Relaxed structures: P-421c Pd4Se(110) on Fm-3m TiC(100)

2 cells of Pd4Se(110) on 9 of TiC(100), with [1-1-1] along [011]; the film is strained by +4.0% and −4.0% in the plane and +0.5% along its normal. The learned potential PET-MAD placed the film on the substrate, for up to three pairs of terminations. DFT then relaxed up to 6 Å on each side of the interface, with the rest of the substrate held and the rest of the film rigid, and the same atoms of each slab alone.

The interface (54 C, 64 Pd, 16 Se and 54 Ti atoms), relaxed in r2SCAN+rVV10:
188
Lattice="-9.1767 0 0 -3.0589 -9.1767 0 0 0 40.32" pbc="T T F"
C -9.178 -6.118 7.035
C -6.119 -6.118 7.035
C -3.06 -6.118 7.035
C -9.178 -3.059 7.035
C -6.119 -3.059 7.035
C -3.06 -3.059 7.035
C -6.119 0 7.035
C -3.06 0 7.035
C -0.001 0 7.035
Ti -10.708 -7.647 7.136
Ti -7.649 -7.647 7.136
Ti -4.59 -7.647 7.136
Ti -7.649 -4.588 7.136
Ti -4.59 -4.588 7.136
Ti -1.531 -4.588 7.136
Ti -7.649 -1.529 7.136
Ti -4.59 -1.529 7.136
Ti -1.531 -1.529 7.136
Ti -9.178 -9.175 9.225
Ti -6.119 -9.175 9.225
Ti -3.06 -9.175 9.225
C -10.708 -7.648 9.209
C -7.649 -7.648 9.209
C -4.59 -7.648 9.209
Ti -9.178 -6.116 9.225
Ti -6.119 -6.116 9.225
Ti -3.06 -6.116 9.225
C -7.649 -4.589 9.209
C -4.59 -4.589 9.209
C -1.531 -4.589 9.209
Ti -9.178 -3.057 9.225
Ti -6.119 -3.057 9.225
Ti -3.06 -3.057 9.225
C -7.649 -1.53 9.209
C -4.59 -1.53 9.209
C -1.531 -1.53 9.209
Ti -10.707 -7.645 11.37
Ti -7.648 -7.645 11.37
Ti -4.589 -7.645 11.37
C -9.177 -6.119 11.362
C -6.118 -6.119 11.362
C -3.059 -6.119 11.362
Ti -7.648 -4.586 11.37
Ti -4.589 -4.586 11.37
Ti -1.53 -4.586 11.37
C -9.177 -3.06 11.362
C -6.118 -3.06 11.362
C -3.059 -3.06 11.362
Ti -7.648 -1.527 11.37
Ti -4.589 -1.527 11.37
Ti -1.53 -1.527 11.37
C -6.118 -0.001 11.362
C -3.059 -0.001 11.362
C 0 -0.001 11.362
Ti -6.118 -9.175 13.53
Ti -3.058 -9.176 13.532
C -10.704 -7.645 13.531
C -7.648 -7.646 13.536
C -4.588 -7.646 13.52
Ti -9.175 -6.119 13.529
Ti -6.12 -6.118 13.525
Ti -3.057 -6.119 13.526
C -10.704 -4.586 13.53
C -7.647 -4.587 13.534
C -4.59 -4.587 13.531
Ti -9.176 -3.057 13.528
Ti -6.119 -3.054 13.528
Ti -3.057 -3.055 13.523
C -7.644 -1.527 13.531
C -4.59 -1.528 13.534
C -1.528 -1.528 13.53
Ti -6.118 0.001 13.531
C -12.229 -9.172 15.686
Ti -10.705 -7.644 15.679
Ti -7.648 -7.65 15.683
Ti -4.587 -7.641 15.665
C -9.175 -6.117 15.694
C -6.118 -6.111 15.691
C -3.058 -6.11 15.688
Ti -7.643 -4.585 15.675
Ti -4.587 -4.583 15.653
Ti -1.532 -4.59 15.671
C -9.171 -3.059 15.687
C -6.112 -3.059 15.704
C -3.063 -3.062 15.691
Ti -7.641 -1.528 15.681
Ti -4.588 -1.53 15.679
Ti -1.529 -1.526 15.676
C -6.114 -0.002 15.709
C -3.063 0 15.682
C -4.582 -7.634 17.745
Ti -12.225 -9.16 17.785
C -7.639 -7.654 17.849
C -10.713 -7.642 17.815
Ti -9.175 -6.115 17.781
Ti -6.1 -6.096 17.775
Ti -3.08 -6.099 17.797
C -7.631 -4.6 17.846
C -1.532 -4.58 17.817
Ti -9.179 -3.056 17.766
Ti -6.088 -3.076 17.817
Ti -3.071 -3.083 17.779
C -7.636 -1.513 17.812
C -1.525 -1.528 17.792
Ti -6.118 -0.013 17.814
Ti -3.058 -0.002 17.775
C -4.59 -4.588 17.856
C -4.587 -1.537 17.853
Pd -4.682 -7.77 19.739
Pd -10.646 -7.407 19.842
Pd -7.842 -1.706 19.82
Pd -1.447 -1.462 19.819
Pd -7.641 -7.65 19.891
Pd -7.808 -4.705 19.878
Pd -10.636 -4.425 19.854
Pd -4.257 -1.5 19.892
Pd -3.42 -5.702 21.188
Pd -5.659 -3.726 21.345
Pd -12.107 -8.939 21.466
Se -3.238 -3.184 21.478
Pd -6.158 -0.553 21.525
Se -8.015 -3.049 21.835
Se -9.354 -7.344 21.898
Se -5.093 -7.405 22.024
Pd -7.267 -6.204 22.311
Pd -3.47 -0.109 22.342
Pd -9.63 -4.762 22.382
Pd -1.295 -1.971 22.446
Pd -11.189 -6.763 23.389
Pd -4.825 -2.149 23.427
Pd -4.92 -5.516 23.497
Pd -8.038 -1.201 23.469
Pd -2.796 -4.017 23.817
Pd -4.049 -8.4 23.963
Pd -7.02 -3.735 23.995
Pd -9.117 -8.601 24.056
Pd -6.476 -7.951 24.985
Pd -8.6 -6.123 25.031
Pd -9.535 -3.362 24.985
Pd -2.482 -1.535 25.031
Se -10.882 -5.44 25.544
Se -4.765 -0.852 25.544
Se -6.292 -5.439 25.55
Se -9.351 -0.851 25.55
Pd -11.064 -7.947 26.11
Pd -4.014 -6.123 26.065
Pd -4.946 -3.358 26.11
Pd -7.073 -1.535 26.065
Pd -4.759 -8.738 27.024
Pd -8.417 -8.149 27.041
Pd -7.818 -4.149 27.024
Pd -2.299 -3.561 27.041
Pd -6.295 -6.449 27.805
Pd -9.94 -5.851 27.788
Pd -9.354 -1.861 27.805
Pd -3.822 -1.263 27.788
Pd -3.397 -5.663 28.746
Pd -6.455 -1.074 28.746
Pd -11.657 -8.451 28.777
Pd -5.539 -3.863 28.777
Se -9.363 -7.734 29.283
Se -4.745 -7.703 29.27
Se -7.804 -3.115 29.27
Se -3.245 -3.146 29.283
Pd -7.042 -8.426 29.752
Pd -8.019 -5.68 29.791
Pd -10.101 -3.837 29.752
Pd -1.901 -1.092 29.791
Pd -10.825 -6.475 30.808
Pd -5.404 -5.922 30.806
Pd -4.708 -1.886 30.808
Pd -8.463 -1.333 30.806
Pd -9.189 -8.765 31.494
Pd -3.89 -8.299 31.488
Pd -3.071 -4.177 31.494
Pd -6.949 -3.71 31.488
Pd -6.495 -7.952 32.473
Pd -8.581 -6.106 32.451
Pd -9.554 -3.364 32.473
Pd -2.464 -1.518 32.451
Se -10.819 -5.413 33.149
Se -4.701 -0.825 33.149
Pd -3.987 -6.153 33.234
Se -6.309 -5.455 33.158
Pd -7.046 -1.565 33.234
Se -9.368 -0.866 33.158
Pd -11.023 -7.939 33.313
Pd -4.905 -3.35 33.313

The strained slab of P-421c Pd4Se(110) alone (64 Pd and 16 Se atoms), relaxed in r2SCAN+rVV10:
80
Lattice="-9.1767 0 0 -3.0589 -9.1767 0 0 0 26.88" pbc="T T F"
Pd -7.892 -8.161 6.695
Pd -1.774 -3.574 6.694
Pd -4.98 -9.016 6.757
Pd -8.038 -4.431 6.759
Pd -6.064 -6.285 7.32
Pd -10.037 -6.057 7.308
Pd -9.124 -1.696 7.318
Pd -3.917 -1.469 7.309
Pd -11.605 -8.34 8.132
Pd -3.377 -5.589 8.108
Pd -5.487 -3.752 8.133
Pd -6.434 -1 8.108
Se -9.224 -7.801 8.681
Se -4.663 -7.671 8.688
Se -3.106 -3.214 8.681
Se -7.721 -3.079 8.686
Pd -6.911 -8.501 9.283
Pd -7.895 -5.754 9.316
Pd -9.968 -3.912 9.282
Pd -1.777 -1.165 9.315
Pd -10.811 -6.483 10.183
Pd -5.255 -5.793 10.207
Pd -4.693 -1.896 10.183
Pd -8.313 -1.204 10.207
Pd -3.794 -8.131 10.948
Pd -6.853 -3.543 10.947
Pd -9.261 -8.709 10.983
Pd -3.143 -4.121 10.983
Pd -6.421 -7.937 11.874
Pd -8.545 -6.11 11.92
Pd -9.48 -3.349 11.874
Pd -2.427 -1.522 11.92
Se -10.827 -5.427 12.434
Se -6.237 -5.426 12.439
Se -9.296 -0.837 12.439
Se -4.71 -0.838 12.434
Pd -11.009 -7.933 12.999
Pd -3.959 -6.11 12.954
Pd -4.891 -3.345 12.999
Pd -7.018 -1.522 12.954
Pd -4.704 -8.724 13.913
Pd -8.362 -8.136 13.93
Pd -7.763 -4.136 13.913
Pd -2.244 -3.547 13.93
Pd -6.24 -6.436 14.694
Pd -9.884 -5.838 14.677
Pd -9.299 -1.847 14.694
Pd -3.767 -1.25 14.677
Pd -3.342 -5.649 15.636
Pd -6.4 -1.061 15.636
Pd -11.602 -8.438 15.666
Pd -5.484 -3.849 15.666
Se -9.308 -7.721 16.172
Se -4.69 -7.69 16.159
Se -7.749 -3.102 16.159
Se -3.19 -3.132 16.172
Pd -6.987 -8.412 16.641
Pd -10.046 -3.824 16.641
Pd -7.964 -5.667 16.68
Pd -1.846 -1.079 16.68
Pd -10.77 -6.461 17.697
Pd -5.349 -5.908 17.695
Pd -4.653 -1.873 17.697
Pd -8.408 -1.32 17.695
Pd -9.134 -8.752 18.383
Pd -3.835 -8.285 18.377
Pd -3.016 -4.163 18.383
Pd -6.894 -3.697 18.377
Pd -8.526 -6.093 19.34
Pd -2.409 -1.504 19.34
Pd -6.44 -7.939 19.362
Pd -9.499 -3.35 19.362
Se -10.764 -5.399 20.038
Se -6.254 -5.441 20.047
Se -9.313 -0.853 20.047
Se -4.646 -0.811 20.038
Pd -3.932 -6.14 20.123
Pd -6.991 -1.552 20.123
Pd -10.968 -7.925 20.202
Pd -4.85 -3.337 20.202

The interface (54 C, 64 Pd, 16 Se and 54 Ti atoms), relaxed in r2SCAN+rVV10:
188
Lattice="-9.1767 0 0 -3.0589 -9.1767 0 0 0 40.32" pbc="T T F"
C -9.178 -6.118 7.079
C -6.119 -6.118 7.079
C -3.06 -6.118 7.079
C -9.178 -3.059 7.079
C -6.119 -3.059 7.079
C -3.06 -3.059 7.079
C -6.119 0 7.079
C -3.06 0 7.079
C -0.001 0 7.079
Ti -10.708 -7.647 7.18
Ti -7.649 -7.647 7.18
Ti -4.59 -7.647 7.18
Ti -7.649 -4.588 7.18
Ti -4.59 -4.588 7.18
Ti -1.531 -4.588 7.18
Ti -7.649 -1.529 7.18
Ti -4.59 -1.529 7.18
Ti -1.531 -1.529 7.18
Ti -9.178 -9.175 9.269
Ti -6.119 -9.175 9.269
Ti -3.06 -9.175 9.269
C -10.708 -7.648 9.253
C -7.649 -7.648 9.253
C -4.59 -7.648 9.253
Ti -9.178 -6.116 9.269
Ti -6.119 -6.116 9.269
Ti -3.06 -6.116 9.269
C -7.649 -4.589 9.253
C -4.59 -4.589 9.253
C -1.531 -4.589 9.253
Ti -9.178 -3.057 9.269
Ti -6.119 -3.057 9.269
Ti -3.06 -3.057 9.269
C -7.649 -1.53 9.253
C -4.59 -1.53 9.253
C -1.531 -1.53 9.253
Ti -10.707 -7.645 11.414
Ti -7.648 -7.645 11.414
Ti -4.589 -7.645 11.414
C -9.177 -6.119 11.406
C -6.118 -6.119 11.406
C -3.059 -6.119 11.406
Ti -7.648 -4.586 11.414
Ti -4.589 -4.586 11.414
Ti -1.53 -4.586 11.414
C -9.177 -3.06 11.406
C -6.118 -3.06 11.406
C -3.059 -3.06 11.406
Ti -7.648 -1.527 11.414
Ti -4.589 -1.527 11.414
Ti -1.53 -1.527 11.414
C -6.118 -0.001 11.406
C -3.059 -0.001 11.406
C 0 -0.001 11.406
Ti -6.119 -9.175 13.572
C -10.706 -7.65 13.585
C -7.649 -7.65 13.578
C -4.589 -7.65 13.577
Ti -9.178 -6.122 13.575
Ti -6.12 -6.122 13.568
Ti -3.058 -6.124 13.573
C -7.65 -4.59 13.57
C -4.59 -4.592 13.572
C -1.53 -4.591 13.571
Ti -9.177 -3.06 13.57
Ti -6.12 -3.06 13.565
Ti -3.057 -3.062 13.563
C -7.649 -1.528 13.577
C -4.59 -1.527 13.58
C -1.53 -1.529 13.576
Ti -9.176 0 13.574
Ti -6.119 0.001 13.573
Ti -10.702 -7.656 15.736
Ti -7.654 -7.651 15.727
Ti -4.585 -7.654 15.724
C -9.179 -6.128 15.749
C -6.12 -6.122 15.721
C -3.055 -6.127 15.74
Ti -10.706 -4.599 15.709
Ti -7.654 -4.594 15.707
Ti -4.588 -4.596 15.699
C -9.18 -3.058 15.732
C -6.117 -3.056 15.716
C -3.066 -3.062 15.714
Ti -7.645 -1.526 15.719
Ti -4.592 -1.532 15.707
Ti -1.534 -1.528 15.712
C -9.172 -0.004 15.749
C -3.065 -0.006 15.743
C -6.116 -0.002 15.76
Ti -6.112 -6.116 17.793
Ti -3.048 -6.128 17.834
C -10.7 -4.593 17.829
C -7.66 -4.577 17.826
Ti -9.181 -3.059 17.816
Ti -6.118 -3.068 17.788
Ti -3.068 -3.071 17.783
Ti -9.175 -0.017 17.849
Ti -3.069 -0.003 17.843
C -7.65 -7.658 17.89
C -10.703 -7.645 17.932
C -4.59 -7.638 17.86
Ti -9.178 -6.115 17.869
C -4.603 -4.597 17.852
C -7.65 -1.532 17.875
C -4.587 -1.541 17.93
C -1.53 -1.537 17.853
Ti -6.107 -0.004 17.877
Pd -7.456 -4.447 19.836
Pd -1.733 -4.344 19.822
Pd -4.576 -7.735 19.887
Pd -7.374 -7.37 19.93
Pd -4.648 -4.822 19.897
Pd -7.423 -1.677 19.923
Pd -1.872 -1.56 19.877
Pd -10.826 -7.859 20.013
Pd -4.638 -2.13 19.993
Se -9.263 -0.488 21.146
Se -5.104 -0.132 21.246
Pd -9.3 -5.93 21.257
Se -2.965 -5.383 21.628
Pd -9.258 -3.116 21.659
Pd -5.833 -9.157 21.899
Se -6.965 -5.682 21.867
Pd -2.899 -2.961 22.148
Pd -6.48 -3.118 22.157
Pd -9.745 -8.205 22.642
Pd -3.445 -7.644 22.564
Pd -4.927 -5.191 23.157
Pd -4.796 -1.338 23.326
Pd -8.382 -0.991 23.32
Pd -10.647 -5.676 23.496
Pd -7.837 -5.11 24.133
Pd -7.023 -7.922 24.232
Pd -10.022 -3.194 24.312
Pd -1.755 -0.469 24.322
Se -4.691 -7.202 24.791
Se -7.671 -2.69 24.845
Se -3.146 -2.629 24.771
Se -9.246 -7.231 24.873
Pd -11.556 -7.906 25.32
Pd -5.439 -3.318 25.32
Pd -3.312 -5.141 25.365
Pd -6.371 -0.552 25.365
Pd -6.184 -5.932 26.279
Pd -9.841 -5.343 26.296
Pd -9.243 -1.343 26.279
Pd -3.723 -0.755 26.296
Pd -8.305 -7.634 27.043
Pd -2.187 -3.045 27.043
Pd -4.66 -8.232 27.06
Pd -7.719 -3.643 27.06
Pd -10.959 -7.439 27.976
Pd -3.907 -5.612 28.022
Pd -4.841 -2.851 27.976
Pd -6.966 -1.023 28.022
Se -10.775 -4.928 28.541
Se -6.189 -4.929 28.536
Se -9.248 -0.34 28.536
Se -4.657 -0.339 28.541
Pd -8.506 -5.617 28.934
Pd -2.388 -1.029 28.934
Pd -6.37 -7.419 29.019
Pd -9.429 -2.831 29.019
Pd -9.034 -8.311 30.245
Pd -2.916 -3.723 30.245
Pd -3.775 -7.895 30.282
Pd -6.834 -3.307 30.282
Pd -10.67 -6.209 30.588
Pd -5.085 -5.557 30.616
Pd -4.552 -1.621 30.588
Pd -8.144 -0.968 30.616
Pd -6.412 -8.413 31.514
Pd -7.711 -5.95 31.457
Pd -9.47 -3.825 31.514
Pd -1.593 -1.361 31.457
Pd -11.012 -8.225 32.529
Pd -4.894 -3.636 32.529
Pd -3.202 -5.821 32.612
Pd -6.261 -1.233 32.612
Se -4.274 -8.28 32.784
Se -8.527 -8.039 32.78
Se -7.332 -3.691 32.784
Se -2.409 -3.45 32.78
Pd -5.758 -6.293 33.237
Pd -8.817 -1.704 33.237
Pd -9.728 -5.897 33.272
Pd -3.611 -1.309 33.272

The strained slab of P-421c Pd4Se(110) alone (64 Pd and 16 Se atoms), relaxed in r2SCAN+rVV10:
80
Lattice="-9.1767 0 0 -3.0589 -9.1767 0 0 0 26.88" pbc="T T F"
Se -3.853 -1.687 6.526
Se -5.084 -6.112 6.67
Pd -3.899 -8.354 6.944
Pd -1.929 -3.32 6.935
Se -9.663 -5.744 7.029
Se -9.289 -1.481 6.997
Pd -10.456 -8.069 7.318
Pd -6.911 -1.649 7.375
Pd -4.757 -3.664 7.47
Pd -7.013 -5.016 7.698
Pd -7.94 -9.167 7.826
Pd -2.903 -5.795 7.759
Pd -2.354 -1.021 8.406
Pd -5.957 -7.488 8.531
Pd -9.268 -4.038 8.755
Pd -8.529 -6.786 8.941
Pd -8.97 -1.488 9.435
Pd -3.399 -7.902 9.537
Pd -2.98 -3.591 9.46
Pd -6.518 -3.067 9.549
Pd -9.956 -8.968 9.728
Pd -5.091 -5.357 9.942
Pd -10.771 -5.902 10.219
Pd -4.544 -1.244 10.182
Pd -7.828 -5.075 11.04
Pd -6.992 -7.856 11.071
Pd -1.804 -0.541 11.095
Pd -10.065 -3.355 11.273
Se -9.276 -7.27 11.596
Se -4.664 -7.213 11.563
Se -7.747 -2.55 11.575
Se -3.192 -2.643 11.649
Pd -11.587 -7.944 12.147
Pd -5.469 -3.356 12.147
Pd -3.342 -5.179 12.192
Pd -6.401 -0.59 12.192
Pd -6.214 -5.97 13.106
Pd -9.872 -5.381 13.123
Pd -9.273 -1.381 13.106
Pd -3.754 -0.793 13.123
Pd -4.691 -8.27 13.887
Pd -8.335 -7.672 13.87
Pd -7.75 -3.681 13.887
Pd -2.218 -3.083 13.87
Pd -10.99 -7.477 14.803
Pd -3.937 -5.65 14.849
Pd -4.872 -2.889 14.803
Pd -6.996 -1.061 14.849
Se -10.806 -4.965 15.368
Se -6.219 -4.967 15.363
Se -9.278 -0.378 15.363
Se -4.688 -0.377 15.368
Pd -6.401 -7.457 15.846
Pd -8.536 -5.655 15.761
Pd -9.46 -2.869 15.846
Pd -2.418 -1.067 15.761
Pd -9.064 -8.349 17.072
Pd -3.805 -7.933 17.109
Pd -2.946 -3.761 17.072
Pd -6.864 -3.345 17.109
Pd -10.7 -6.247 17.415
Pd -5.116 -5.595 17.443
Pd -4.583 -1.659 17.415
Pd -8.175 -1.006 17.443
Pd -6.442 -8.451 18.341
Pd -7.741 -5.988 18.285
Pd -9.501 -3.863 18.341
Pd -1.623 -1.399 18.285
Pd -11.043 -8.263 19.356
Pd -3.233 -5.859 19.44
Pd -4.925 -3.674 19.356
Pd -6.292 -1.271 19.44
Se -4.304 -8.318 19.611
Se -8.557 -8.076 19.607
Se -7.363 -3.729 19.611
Se -2.44 -3.488 19.607
Pd -5.789 -6.33 20.065
Pd -9.759 -5.935 20.099
Pd -8.848 -1.742 20.065
Pd -3.641 -1.347 20.099

The interface (54 C, 64 Pd, 16 Se and 54 Ti atoms), relaxed in r2SCAN+rVV10:
188
Lattice="-9.1767 0 0 -3.0589 -9.1767 0 0 0 40.32" pbc="T T F"
C -9.178 -6.118 6.851
C -6.119 -6.118 6.851
C -3.06 -6.118 6.851
C -9.178 -3.059 6.851
C -6.119 -3.059 6.851
C -3.06 -3.059 6.851
C -6.119 0 6.851
C -3.06 0 6.851
C -0.001 0 6.851
Ti -10.708 -7.647 6.951
Ti -7.649 -7.647 6.951
Ti -4.59 -7.647 6.951
Ti -7.649 -4.588 6.951
Ti -4.59 -4.588 6.951
Ti -1.531 -4.588 6.951
Ti -7.649 -1.529 6.951
Ti -4.59 -1.529 6.951
Ti -1.531 -1.529 6.951
Ti -9.178 -9.175 9.04
Ti -6.119 -9.175 9.04
Ti -3.06 -9.175 9.04
C -10.708 -7.648 9.024
C -7.649 -7.648 9.024
C -4.59 -7.648 9.024
Ti -9.178 -6.116 9.04
Ti -6.119 -6.116 9.04
Ti -3.06 -6.116 9.04
C -7.649 -4.589 9.024
C -4.59 -4.589 9.024
C -1.531 -4.589 9.024
Ti -9.178 -3.057 9.04
Ti -6.119 -3.057 9.04
Ti -3.06 -3.057 9.04
C -7.649 -1.53 9.024
C -4.59 -1.53 9.024
C -1.531 -1.53 9.024
Ti -10.707 -7.645 11.185
Ti -7.648 -7.645 11.185
Ti -4.589 -7.645 11.185
C -9.177 -6.119 11.177
C -6.118 -6.119 11.177
C -3.059 -6.119 11.177
Ti -7.648 -4.586 11.185
Ti -4.589 -4.586 11.185
Ti -1.53 -4.586 11.185
C -9.177 -3.06 11.177
C -6.118 -3.06 11.177
C -3.059 -3.06 11.177
Ti -7.648 -1.527 11.185
Ti -4.589 -1.527 11.185
Ti -1.53 -1.527 11.185
C -6.118 -0.001 11.177
C -3.059 -0.001 11.177
C 0 -0.001 11.177
Ti -9.173 -9.175 13.343
C -10.709 -7.646 13.346
C -7.647 -7.648 13.347
Ti -9.179 -6.118 13.336
Ti -6.121 -6.121 13.337
Ti -3.058 -6.116 13.339
C -7.65 -4.586 13.345
C -4.59 -4.585 13.347
C -1.533 -4.586 13.348
Ti -9.182 -3.055 13.342
Ti -6.117 -3.054 13.339
Ti -3.06 -3.053 13.345
C -7.651 -1.529 13.348
Ti -3.061 -0.003 13.347
Ti -0.005 -0.001 13.34
C -4.591 -7.649 13.35
C -4.587 -1.526 13.352
C -1.534 -1.529 13.359
C -6.114 -9.174 15.53
Ti -10.711 -7.652 15.477
Ti -7.645 -7.649 15.497
Ti -4.589 -7.65 15.481
C -9.181 -6.116 15.494
C -6.117 -6.114 15.506
C -3.066 -6.12 15.507
Ti -7.648 -4.584 15.464
Ti -4.594 -4.591 15.472
Ti -1.538 -4.586 15.489
C -9.183 -3.056 15.516
C -6.122 -3.053 15.509
C -3.065 -3.063 15.521
Ti -7.649 -1.52 15.482
Ti -4.594 -1.524 15.512
Ti -1.534 -1.528 15.514
C -6.121 0 15.503
C -0.005 -0.002 15.525
Ti -12.216 -9.164 17.631
Ti -9.202 -9.16 17.614
Ti -6.098 -9.15 17.638
C -10.73 -7.642 17.648
C -7.644 -7.629 17.641
Ti -9.19 -6.11 17.554
Ti -6.108 -6.094 17.597
Ti -3.073 -6.145 17.604
C -10.703 -4.613 17.64
C -7.634 -4.566 17.625
Ti -9.148 -3.054 17.598
Ti -6.144 -3.061 17.601
Ti -3.094 -3.097 17.612
C -4.587 -7.636 17.672
C -4.612 -4.59 17.656
C -7.664 -1.543 17.658
C -4.595 -1.531 17.653
C -1.529 -1.541 17.7
Pd -7.894 -7.314 19.674
Pd -10.572 -4.737 19.718
Pd -1.828 -1.868 19.741
Pd -4.596 -1.333 19.688
Se -9.663 -9.173 20.26
Se -8.114 -4.763 20.305
Se -3.715 -4.626 20.442
Se -5.03 -8.682 20.505
Pd -3.205 -7.081 20.539
Pd -5.798 -5.744 20.802
Pd -6.715 -2.822 20.789
Pd -8.781 -0.681 20.849
Pd -9.852 -7.254 21.753
Pd -9.511 -3.252 21.772
Pd -3.718 -2.653 21.826
Pd -6.819 -8.075 22.025
Pd -5.694 -0.676 22.392
Pd -2.37 -5.008 22.451
Pd -1.794 -0.871 22.535
Pd -7.927 -5.47 22.606
Pd -4.137 -7.392 23.311
Pd -5.08 -4.7 23.385
Pd -7.233 -2.892 23.527
Pd -8.175 -0.083 23.466
Se -10.987 -6.831 24.005
Se -4.898 -2.277 24.032
Se -9.494 -2.215 24.023
Se -6.37 -6.794 24.066
Pd -8.7 -7.556 24.479
Pd -2.607 -2.941 24.505
Pd -9.691 -4.766 24.583
Pd -3.579 -0.21 24.576
Pd -3.374 -5.533 25.474
Pd -7.032 -4.944 25.491
Pd -6.433 -0.945 25.474
Pd -0.914 -0.356 25.491
Pd -5.495 -7.235 26.238
Pd -8.554 -2.647 26.238
Pd -11.027 -7.833 26.255
Pd -4.909 -3.244 26.255
Pd -8.149 -7.04 27.171
Pd -10.274 -5.213 27.217
Pd -2.032 -2.452 27.171
Pd -4.156 -0.625 27.217
Se -9.497 -9.118 27.731
Se -4.907 -9.117 27.736
Se -7.965 -4.529 27.736
Se -3.379 -4.53 27.731
Pd -3.561 -7.036 28.296
Pd -5.688 -5.213 28.251
Pd -6.62 -2.448 28.296
Pd -8.746 -0.625 28.251
Pd -6.372 -7.812 29.213
Pd -10.126 -7.275 29.246
Pd -9.431 -3.223 29.213
Pd -4.008 -2.687 29.246
Pd -2.368 -4.908 29.935
Pd -5.427 -0.32 29.935
Pd -7.953 -5.61 29.956
Pd -1.835 -1.022 29.956
Pd -4.028 -7.647 30.898
Pd -5.021 -4.897 30.864
Pd -7.087 -3.058 30.898
Pd -8.08 -0.309 30.864
Se -6.334 -6.907 31.515
Se -10.969 -6.756 31.509
Se -9.393 -2.319 31.515
Se -4.851 -2.168 31.509
Pd -8.724 -7.454 31.983
Pd -9.669 -4.697 32.04
Pd -2.607 -2.865 31.983
Pd -3.551 -0.108 32.04
Pd -3.217 -5.375 32.862
Pd -7.154 -5.167 32.875
Pd -6.276 -0.787 32.862
Pd -1.036 -0.579 32.875
Pd -11.296 -8.108 33.417
Pd -5.178 -3.52 33.417
Pd -4.988 -7.28 33.491
Pd -8.047 -2.692 33.491

The strained slab of P-421c Pd4Se(110) alone (64 Pd and 16 Se atoms), relaxed in r2SCAN+rVV10:
80
Lattice="-9.1767 0 0 -3.0589 -9.1767 0 0 0 26.88" pbc="T T F"
Pd -8.103 -6.99 6.734
Pd -1.985 -2.401 6.734
Se -9.558 -9.105 6.846
Se -4.88 -9.055 6.821
Pd -10.287 -5.227 6.759
Se -7.939 -4.467 6.82
Se -3.44 -4.517 6.846
Pd -4.169 -0.638 6.759
Pd -3.633 -6.975 7.569
Pd -5.734 -5.15 7.578
Pd -6.691 -2.387 7.569
Pd -8.793 -0.562 7.578
Pd -6.282 -7.861 8.506
Pd -10.178 -7.347 8.495
Pd -9.34 -3.272 8.506
Pd -4.06 -2.759 8.495
Pd -7.981 -5.576 9.194
Pd -2.466 -4.921 9.186
Pd -1.863 -0.988 9.194
Pd -5.525 -0.333 9.186
Pd -4.134 -7.507 10.246
Pd -5.093 -4.75 10.196
Pd -7.193 -2.918 10.246
Pd -8.152 -0.161 10.196
Se -11.018 -6.767 10.713
Se -6.446 -6.79 10.703
Se -9.505 -2.202 10.703
Se -4.901 -2.178 10.713
Pd -8.76 -7.504 11.233
Pd -2.642 -2.916 11.233
Pd -9.68 -4.715 11.263
Pd -3.562 -0.126 11.263
Pd -3.39 -5.504 12.182
Pd -7.048 -4.915 12.199
Pd -6.449 -0.915 12.182
Pd -0.93 -0.327 12.199
Pd -5.511 -7.206 12.946
Pd -8.57 -2.618 12.946
Pd -11.043 -7.804 12.963
Pd -4.925 -3.215 12.963
Pd -8.165 -7.011 13.879
Pd -10.29 -5.184 13.925
Pd -2.047 -2.423 13.879
Pd -4.172 -0.595 13.925
Se -9.513 -9.089 14.439
Se -4.922 -9.088 14.444
Se -7.981 -4.5 14.444
Se -3.395 -4.501 14.439
Pd -3.577 -7.007 15.004
Pd -5.704 -5.184 14.959
Pd -6.636 -2.419 15.004
Pd -8.762 -0.595 14.959
Pd -6.388 -7.782 15.921
Pd -9.446 -3.194 15.921
Pd -10.142 -7.246 15.954
Pd -4.024 -2.658 15.954
Pd -2.384 -4.879 16.643
Pd -5.443 -0.291 16.643
Pd -7.969 -5.581 16.664
Pd -1.851 -0.993 16.664
Pd -4.043 -7.618 17.606
Pd -5.037 -4.868 17.572
Pd -7.102 -3.029 17.606
Pd -8.096 -0.28 17.572
Se -6.35 -6.878 18.223
Se -10.985 -6.727 18.217
Se -9.409 -2.289 18.223
Se -4.867 -2.139 18.217
Pd -8.74 -7.424 18.691
Pd -9.685 -4.667 18.748
Pd -2.623 -2.836 18.691
Pd -3.567 -0.079 18.748
Pd -3.233 -5.346 19.57
Pd -7.17 -5.138 19.583
Pd -6.292 -0.757 19.57
Pd -1.052 -0.55 19.583
Pd -11.311 -8.079 20.125
Pd -5.194 -3.491 20.125
Pd -5.004 -7.251 20.199
Pd -8.063 -2.663 20.199
